Relaxed crystal structures

CaPtCu4 (P-6m2), relaxed in r2SCAN:
{"group": "P-6m2", "cell": {"a": 5.071, "c": 4.139}, "sites": [["Ca", "1a", 0, 0, 0], ["Pt", "1c", "1/3", "2/3", 0], ["Cu", "1e", "2/3", "1/3", 0], ["Cu", "3k", 0.5039, 0.4961, 0.5]]}

Ca2Cu2Ga (Immm), relaxed in r2SCAN:
{"group": "Immm", "cell": {"a": 8.97, "b": 5.359, "c": 4.264}, "sites": [["Ga", "2a", 0, 0, 0], ["Ca", "4f", 0.1942, 0.5, 0], ["Cu", "4h", 0, 0.2529, 0.5]]}

Ca2MgCu2 (Immm), relaxed in r2SCAN:
{"group": "Immm", "cell": {"a": 8.833, "b": 6.012, "c": 4.311}, "sites": [["Mg", "2a", 0, 0, 0], ["Ca", "4f", 0.2039, 0.5, 0], ["Cu", "4h", 0, 0.2944, 0.5]]}

BaCuSi (P63/mmc), relaxed in r2SCAN:
{"group": "P6_3/mmc", "cell": {"a": 4.173, "c": 9.996}, "sites": [["Ba", "2a", 0, 0, 0], ["Cu", "2c", "1/3", "2/3", 0.25], ["Si", "2d", "1/3", "2/3", 0.75]]}

Ba4Cu3Si (Amm2), relaxed in r2SCAN:
{"group": "Amm2", "cell": {"a": 9.119, "b": 4.843, "c": 11.643}, "sites": [["Ba", "2a", 0, 0, 0.137], ["Ba", "2b", 0.5, 0, 0.1446], ["Ba", "4c", 0.2452, 0, 0.8575], ["Si", "2a", 0, 0, 0.4399], ["Cu", "2b", 0.5, 0, 0.4677], ["Cu", "4c", 0.238, 0, 0.5371]]}

Ba4PtCu3 (Amm2), relaxed in r2SCAN:
{"group": "Amm2", "cell": {"a": 9.108, "b": 4.555, "c": 12.27}, "sites": [["Ba", "2a", 0, 0, 0.1308], ["Ba", "2b", 0.5, 0, 0.137], ["Ba", "4c", 0.2385, 0, 0.8598], ["Pt", "2a", 0, 0, 0.4399], ["Cu", "2b", 0.5, 0, 0.4521], ["Cu", "4c", 0.2532, 0, 0.5455]]}

Ca2Cu2Al (Immm), relaxed in r2SCAN:
{"group": "Immm", "cell": {"a": 9.063, "b": 5.476, "c": 4.241}, "sites": [["Al", "2a", 0, 0, 0], ["Ca", "4f", 0.1958, 0.5, 0], ["Cu", "4h", 0, 0.2545, 0.5]]}

BaSrCu2 (Pmmn), relaxed in r2SCAN:
{"group": "Pmmn", "origin": 2, "cell": {"a": 4.417, "b": 4.391, "c": 13.163}, "sites": [["Ba", "2a", 0.25, 0.25, 0.1363], ["Cu", "2a", 0.25, 0.25, 0.7626], ["Cu", "2b", 0.25, 0.75, 0.6766], ["Sr", "2b", 0.25, 0.75, 0.4002]]}

BaCu2Ga (R-3m), relaxed in PBEsol:
{"group": "R-3m", "cell": {"a": 4.246, "c": 16.735}, "sites": [["Ga", "3a", 0, 0, 0], ["Ba", "3b", 0, 0, 0.5], ["Cu", "6c", 0, 0, 0.314]]}

Ba2Cu2Ga (Immm), relaxed in PBEsol:
{"group": "Immm", "cell": {"a": 9.921, "b": 5.981, "c": 4.356}, "sites": [["Ga", "2a", 0, 0, 0], ["Ba", "4f", 0.1825, 0.5, 0], ["Cu", "4h", 0, 0.2047, 0.5]]}

Sr2Cu2Al (Immm), relaxed in r2SCAN:
{"group": "Immm", "cell": {"a": 9.615, "b": 6.057, "c": 4.302}, "sites": [["Al", "2a", 0, 0, 0], ["Sr", "4f", 0.1871, 0.5, 0], ["Cu", "4h", 0, 0.2089, 0.5]]}

SrCaCu2Al (Imm2), relaxed in r2SCAN:
{"group": "Imm2", "cell": {"a": 4.277, "b": 5.676, "c": 9.42}, "sites": [["Al", "2a", 0, 0, 0], ["Sr", "2b", 0, 0.5, 0.194], ["Ca", "2b", 0, 0.5, 0.8115], ["Cu", "4d", 0, 0.2628, 0.4981]]}

Sr2Cu2Ga (Immm), relaxed in r2SCAN:
{"group": "Immm", "cell": {"a": 9.526, "b": 5.854, "c": 4.347}, "sites": [["Ga", "2a", 0, 0, 0], ["Sr", "4f", 0.1867, 0.5, 0], ["Cu", "4h", 0, 0.2139, 0.5]]}

Ca4Cu3Ga (Amm2), relaxed in PBEsol:
{"group": "Amm2", "cell": {"a": 8.404, "b": 4.112, "c": 10.896}, "sites": [["Ca", "2a", 0, 0, 0.1386], ["Ca", "2b", 0.5, 0, 0.137], ["Ca", "4c", 0.2581, 0, 0.8519], ["Ga", "2a", 0, 0, 0.4287], ["Cu", "2b", 0.5, 0, 0.4408], ["Cu", "4c", 0.2495, 0, 0.5531]]}

Ca2Cu2Zn (Immm), relaxed in PBEsol:
{"group": "Immm", "cell": {"a": 8.959, "b": 5.292, "c": 4.231}, "sites": [["Zn", "2a", 0, 0, 0], ["Ca", "4f", 0.1946, 0.5, 0], ["Cu", "4h", 0, 0.2526, 0.5]]}

Ca2Cu2Ga (Immm), relaxed in PBEsol:
{"group": "Immm", "cell": {"a": 8.89, "b": 5.327, "c": 4.218}, "sites": [["Ga", "2a", 0, 0, 0], ["Ca", "4f", 0.1953, 0.5, 0], ["Cu", "4h", 0, 0.2563, 0.5]]}

Ca4Cu3Ga (Amm2), relaxed in r2SCAN:
{"group": "Amm2", "cell": {"a": 8.482, "b": 4.186, "c": 10.976}, "sites": [["Ca", "2a", 0, 0, 0.1371], ["Ca", "2b", 0.5, 0, 0.1386], ["Ca", "4c", 0.2571, 0, 0.8527], ["Ga", "2a", 0, 0, 0.4283], ["Cu", "2b", 0.5, 0, 0.4445], ["Cu", "4c", 0.2492, 0, 0.5517]]}

Ca4Cu3Ga (Pmc21), relaxed in r2SCAN:
{"group": "Pmc2_1", "cell": {"a": 8.441, "b": 5.822, "c": 7.959}, "sites": [["Ca", "2a", 0, 0.8702, 0.1757], ["Ca", "2b", 0.5, 0.8703, 0.18], ["Ca", "4c", 0.255, 0.6315, 0.819], ["Ga", "2a", 0, 0.3568, 0.0276], ["Cu", "2b", 0.5, 0.3434, 0.0269], ["Cu", "4c", 0.2495, 0.1536, 0.9729]]}

Ca4Cu3Ga (Pm), relaxed in r2SCAN:
{"group": "Pm", "cell": {"a": 7.281, "b": 4.203, "c": 7.578, "beta": 108.65}, "sites": [["Ga", "1a", 0.3333, 0, 0], ["Cu", "1a", 0.6669, 0, -0.0003], ["Cu", "1b", 0.8341, 0.5, -0.0014], ["Cu", "1b", 0.1698, 0.5, 0.0029], ["Ca", "1a", 0.0805, 0, 0.2574], ["Ca", "1a", 0.9111, 0, 0.7431], ["Ca", "1b", 0.5974, 0.5, 0.2621], ["Ca", "1b", 0.4196, 0.5, 0.7369]]}

Ca4Cu3Ga (Pm), relaxed in r2SCAN:
{"group": "Pm", "cell": {"a": 7.954, "b": 4.251, "c": 5.78, "beta": 91.13}, "sites": [["Ca", "1a", 0.179, 0, 0.12], ["Ca", "1a", 0.6673, 0, 0.3831], ["Ca", "1b", 0.3188, 0.5, 0.6214], ["Ca", "1b", 0.8082, 0.5, 0.888], ["Ga", "1a", 0.0229, 0, 0.6037], ["Cu", "1a", 0.5194, 0, 0.9063], ["Cu", "1b", 0.4672, 0.5, 0.1009], ["Cu", "1b", 0.9652, 0.5, 0.4105]]}
